Relaxed structures from a DFT study of a Ge dangling bond (backed by two Ge and one O) near the interface of GeO2 on Ge(001)

They can include metastable forms and reference structures, such as a clean host or a free molecule. Learned potentials proposed many of the starting structures, and made any amorphous part.

A reaction's end (Ge124H7O63, net moment 1 μB), relaxed in HSE06:
194
Lattice="11.3532 0 0 0 11.3532 0 0.4811 -0.3806 28.5721" pbc="T T T"
O 5.005 4.853 0.14
H 4.334 9.296 0.072
O 5.814 0.546 0.577
O 8.577 8.245 0.816
O 3.157 2.838 0.852
H 11.157 5.44 1.034
Ge 7.21 1.358 1.325
Ge 2.032 7.43 1.296
Ge 9.765 9.48 1.329
Ge 1.967 1.659 1.45
Ge 4.278 4.036 1.528
Ge 10.187 4.371 1.538
Ge 3.856 9.172 1.502
Ge 7.452 7.121 1.662
Ge 0.193 8.396 2.662
Ge 3.043 11.185 2.715
Ge 8.605 11.193 2.665
Ge 0.177 2.757 2.763
Ge 5.911 2.785 2.833
Ge 2.942 5.64 2.762
Ge 5.732 8.359 2.865
Ge 8.738 5.601 3.03
Ge 10.068 1.272 4.095
Ge 4.481 1.262 4.163
Ge 1.546 4.205 4.201
Ge 1.515 9.884 4.152
Ge 7.181 9.867 4.178
Ge 7.254 4.172 4.315
Ge 4.392 6.917 4.285
Ge 10.211 7.054 4.27
Ge 3.017 2.734 5.535
Ge 8.704 2.699 5.602
Ge 2.955 8.434 5.58
Ge 8.673 8.467 5.57
Ge 0.107 11.263 5.593
Ge 0.194 5.594 5.686
Ge 5.809 5.551 5.713
Ge 5.847 11.265 5.662
Ge 1.564 1.344 6.966
Ge 10.094 4.152 7.03
Ge 7.266 7.037 7.007
Ge 4.392 9.833 7.016
Ge 10.059 9.858 7.045
Ge 7.279 1.323 7.057
Ge 4.389 4.111 7.067
Ge 1.598 7.02 7.072
Ge 2.97 -0.078 8.394
Ge 0.175 2.748 8.431
Ge 8.663 5.598 8.408
Ge 5.834 8.43 8.433
Ge 11.489 8.427 8.447
Ge 8.669 -0.085 8.49
Ge 5.842 2.725 8.464
Ge 2.999 5.577 8.473
Ge 4.383 1.313 9.844
Ge 7.254 4.197 9.835
Ge 1.578 9.855 9.829
Ge 10.116 1.344 9.869
Ge 1.568 4.157 9.885
Ge 4.435 7.004 9.865
Ge 10.064 6.999 9.858
Ge 7.228 9.846 9.885
Ge 8.698 2.812 11.236
Ge 3.009 8.452 11.247
Ge 5.764 -0.103 11.275
Ge 11.54 -0.092 11.262
Ge 3.007 2.74 11.294
Ge 5.827 5.569 11.279
Ge 11.485 5.585 11.271
Ge 8.651 8.418 11.289
Ge 7.191 1.417 12.553
Ge 1.581 7.023 12.627
Ge 1.611 1.291 12.711
Ge 4.408 4.173 12.73
Ge 10.099 4.182 12.735
Ge 7.208 6.997 12.699
Ge 10.117 9.848 12.661
Ge 4.367 9.849 12.757
Ge 8.618 0.003 13.872
Ge 5.838 2.733 14.124
Ge 11.569 2.728 14.094
Ge 2.95 5.619 14.087
Ge 8.648 5.621 14.117
Ge 5.768 8.387 14.137
Ge 11.575 8.427 14.085
Ge 2.974 -0.094 14.247
Ge 7.29 9.906 15.286
Ge 10.056 1.288 15.362
Ge 1.612 4.163 15.538
Ge 7.249 4.185 15.531
Ge 10.134 7.025 15.482
Ge 4.496 1.282 15.626
Ge 4.26 7.037 15.608
Ge 1.534 9.809 15.692
Ge 9.142 8.985 16.525
Ge 10.87 10.793 16.706
Ge 8.943 2.928 16.77
Ge 6.002 -0.199 16.882
Ge 3.328 3.03 16.925
Ge 11.312 5.399 16.924
Ge 5.63 5.454 16.853
Ge 2.931 8.44 17.236
O 10.071 4.187 17.262
O 4.536 4.209 17.499
H 6.89 0.652 17.788
O 6.401 6.39 18.149
O 8.408 8.798 18.136
O 10.809 0.145 18.344
O 8.478 2.174 18.303
O 2.597 2.38 18.401
Ge 4.704 9.715 18.364
O 2.032 7.485 18.496
H 1.89 4.989 18.593
H 2.606 5.173 18.677
O 10.67 7.468 19.312
O 3.984 11.046 19.269
O 6.782 3.892 19.576
Ge 9.186 8.37 19.629
O 5.502 8.69 19.576
Ge 6.355 7.178 19.706
O 1.082 9.725 19.706
Ge 8.273 2.994 19.818
Ge 0.94 7.992 19.771
Ge 11.056 10.777 19.901
Ge 2.635 2.879 20.071
O 9.675 3.948 20.179
O 3.894 4.053 20.321
O 7.952 7.434 20.404
O 1.139 3.642 20.495
O 9.695 9.819 20.471
Ge 5.54 4.37 20.723
Ge 4.003 0.179 20.927
O 5.622 6.102 20.886
O 11.479 0.696 20.973
O 2.877 1.487 21.082
O 8.054 1.867 21.128
O 5.615 0.687 21.35
Ge 10.982 3.833 21.324
O 1.242 7.531 21.426
O 3.552 10.177 21.906
Ge 6.609 1.888 22.11
O 10.94 5.366 22.098
O 5.948 3.507 22.186
O 10.683 2.697 22.602
O 5.706 8.363 22.587
Ge 11.252 1.056 22.661
Ge 0.447 6.701 22.756
Ge 4.464 9.46 23.195
O 10.106 -0.072 23.268
O 3.412 2.849 23.625
O 10.464 7.514 23.59
O 1.307 0.976 23.687
O 7.025 1.498 23.738
O 7.724 6.388 23.707
O 1.737 6.256 23.848
Ge 6.136 7.135 23.78
H 3.929 3.554 24.026
O 4.691 6.114 23.977
O 3.274 8.6 24.133
O 5.079 10.792 24.138
Ge 2.115 2.227 24.597
Ge 9.258 6.7 24.596
Ge 3.205 6.911 24.552
O 7.953 10.348 24.647
Ge 6.595 0.088 24.654
Ge 9.558 -0.311 24.912
O 1 3.524 24.911
O 10.061 5.238 25.119
O 6.056 8.201 25.172
O 10.49 9.756 25.603
H 9.551 0.958 25.74
O 2.817 1.507 26.02
Ge 11.245 4.295 25.993
O 8.745 7.61 26.01
O 6.428 0.66 26.294
O 3.079 6.666 26.277
Ge 7.114 8.001 26.526
O 1.707 10.201 26.494
O 10.377 3.007 26.807
Ge 11.552 9.443 26.919
O 0.493 7.735 26.959
Ge 2.671 0.155 27.09
O 0.853 5.102 27.218
O 6.42 6.602 27.286
Ge 1.752 6.606 27.439
O 6.905 9.442 27.487
O 4.21 10.777 27.473
Ge 5.947 10.925 27.557
O 8.11 4.332 27.689
Ge 9.361 3.221 28.227
Ge 6.952 5.412 28.45
O 10.84 9.915 28.445
O 1.799 0.665 28.511
O 8.627 1.652 28.556

A reaction's end (Ge124H7O63, net moment 1 μB), relaxed in HSE06:
194
Lattice="11.3532 0 0 0 11.3532 0 0.4811 -0.3806 28.5721" pbc="T T T"
O 5.011 4.827 0.137
H 4.324 9.288 0.067
O 5.797 0.556 0.582
O 8.579 8.233 0.814
O 3.157 2.823 0.852
H 11.16 5.423 1.032
Ge 7.204 1.356 1.322
Ge 2.023 7.426 1.295
Ge 9.761 9.473 1.326
Ge 1.963 1.646 1.445
Ge 4.276 4.022 1.527
Ge 10.186 4.357 1.535
Ge 3.853 9.16 1.499
Ge 7.454 7.108 1.66
Ge 0.19 8.389 2.663
Ge 3.042 11.172 2.709
Ge 8.598 11.183 2.659
Ge 0.175 2.74 2.759
Ge 5.909 2.775 2.837
Ge 2.938 5.629 2.752
Ge 5.733 8.345 2.858
Ge 8.74 5.587 3.028
Ge 10.068 1.253 4.09
Ge 4.483 1.242 4.159
Ge 1.549 4.186 4.192
Ge 7.183 9.848 4.172
Ge 1.518 9.869 4.151
Ge 7.259 4.157 4.316
Ge 4.396 6.898 4.276
Ge 10.216 7.036 4.268
Ge 3.019 2.714 5.529
Ge 8.709 2.679 5.598
Ge 2.962 8.415 5.573
Ge 8.675 8.447 5.565
Ge 0.108 11.244 5.59
Ge 5.812 5.533 5.708
Ge 0.201 5.571 5.681
Ge 5.85 11.242 5.656
Ge 1.566 1.324 6.962
Ge 7.286 1.295 7.049
Ge 10.104 4.125 7.025
Ge 7.271 7.014 7.003
Ge 4.4 9.811 7.013
Ge 10.065 9.832 7.039
Ge 4.397 4.084 7.059
Ge 1.616 6.99 7.06
Ge 2.976 -0.099 8.386
Ge 0.182 2.721 8.435
Ge 8.67 5.567 8.398
Ge 0.152 8.394 8.426
Ge 5.842 8.406 8.432
Ge 8.678 -0.111 8.484
Ge 5.848 2.691 8.455
Ge 3.013 5.547 8.47
Ge 4.386 1.287 9.845
Ge 7.268 4.154 9.821
Ge 10.086 6.963 9.835
Ge 1.589 9.819 9.809
Ge 10.125 1.306 9.873
Ge 1.584 4.128 9.884
Ge 4.455 6.967 9.864
Ge 7.237 9.822 9.884
Ge 8.701 2.771 11.237
Ge 3.018 8.418 11.227
Ge 0.202 -0.142 11.251
Ge 5.769 -0.134 11.278
Ge 3.019 2.716 11.305
Ge 5.864 5.533 11.269
Ge 11.492 5.549 11.263
Ge 8.689 8.394 11.258
Ge 7.184 1.386 12.568
Ge 1.576 7.01 12.605
Ge 1.625 1.231 12.697
Ge 10.122 4.127 12.729
Ge 4.443 4.153 12.729
Ge 7.278 6.951 12.666
Ge 10.134 9.807 12.665
Ge 4.372 9.789 12.756
Ge 8.615 -0.048 13.86
Ge 2.923 5.571 14.03
Ge 11.556 2.627 14.078
Ge 8.711 5.599 14.115
Ge 5.83 8.321 14.079
Ge 11.588 8.387 14.108
Ge 2.991 -0.144 14.241
Ge 5.849 2.715 14.153
Ge 7.325 9.813 15.271
Ge 10.011 1.248 15.356
Ge 1.639 4.057 15.453
Ge 7.272 4.204 15.523
Ge 10.201 6.951 15.531
Ge 4.512 1.213 15.625
Ge 1.531 9.803 15.706
Ge 3.774 6.633 16.065
Ge 9.179 8.926 16.548
Ge 10.86 10.784 16.7
Ge 8.933 2.91 16.778
Ge 3.369 2.976 16.914
Ge 11.382 5.247 16.851
Ge 5.653 5.381 16.936
Ge 6.051 11.098 16.851
H 2.867 5.717 16.98
O 10.118 4.095 17.288
Ge 2.876 8.512 17.359
O 4.769 3.919 17.483
H 6.95 0.611 17.732
O 8.404 8.791 18.145
H 0.61 5.691 18.177
O 6.395 6.381 18.207
O 10.816 0.183 18.317
O 8.447 2.192 18.326
O 2.48 2.522 18.378
Ge 4.725 9.748 18.378
O 2.053 7.59 18.693
O 4.025 -0.238 19.253
O 10.669 7.588 19.426
O 6.816 3.965 19.62
O 5.498 8.72 19.599
Ge 6.356 7.212 19.747
Ge 9.162 8.457 19.674
Ge 8.287 3.033 19.837
O 1.052 9.853 19.835
Ge 0.925 8.12 19.914
Ge 11.005 10.888 19.913
Ge 2.631 2.972 20.054
O 9.704 3.975 20.168
O 3.908 4.141 20.228
O 1.184 3.792 20.539
O 7.94 7.511 20.454
O 9.614 9.957 20.458
Ge 5.537 4.419 20.732
Ge 4.004 0.243 20.914
O 5.634 6.145 20.942
O 11.38 0.853 20.952
O 2.883 1.562 21.041
O 8.057 1.935 21.171
Ge 10.997 3.923 21.329
O 5.616 0.726 21.36
O 1.225 7.673 21.567
O 3.542 10.238 21.89
Ge 6.595 1.936 22.127
O 10.912 5.473 22.071
O 5.887 3.534 22.194
O 10.706 2.813 22.637
O 5.687 8.406 22.601
Ge 11.221 1.153 22.664
Ge 0.413 6.762 22.823
Ge 4.435 9.504 23.186
O 10.085 0.016 23.276
O 3.41 2.877 23.627
O 1.299 1.024 23.654
O 7.691 6.412 23.734
O 10.423 7.557 23.654
O 6.99 1.545 23.76
Ge 6.108 7.171 23.79
O 1.696 6.282 23.911
H 3.928 3.58 24.029
O 4.66 6.153 23.984
O 3.244 8.637 24.117
O 5.052 10.825 24.144
Ge 2.111 2.251 24.593
Ge 9.221 6.714 24.631
Ge 3.18 6.955 24.567
O 7.935 10.385 24.628
Ge 6.57 0.118 24.657
Ge 9.533 -0.267 24.914
O 1.006 3.549 24.929
O 10.043 5.248 25.122
O 6.031 8.226 25.191
O 10.461 9.795 25.602
H 9.514 0.989 25.761
O 2.811 1.508 26.006
Ge 11.236 4.313 25.997
O 8.715 7.615 26.052
O 6.412 0.67 26.305
O 3.073 6.724 26.296
Ge 7.08 8.007 26.549
O 1.686 10.213 26.481
O 10.376 3.016 26.806
Ge 11.528 9.463 26.911
O 0.468 7.754 26.954
Ge 2.657 0.161 27.079
O 0.84 5.127 27.22
O 6.386 6.604 27.305
Ge 1.732 6.634 27.441
O 6.886 9.45 27.507
O 4.191 10.778 27.475
Ge 5.928 10.933 27.563
O 8.112 4.34 27.678
Ge 9.354 3.222 28.223
Ge 6.945 5.405 28.449
O 10.827 9.924 28.447
O 1.787 0.67 28.502
O 8.614 1.654 28.551
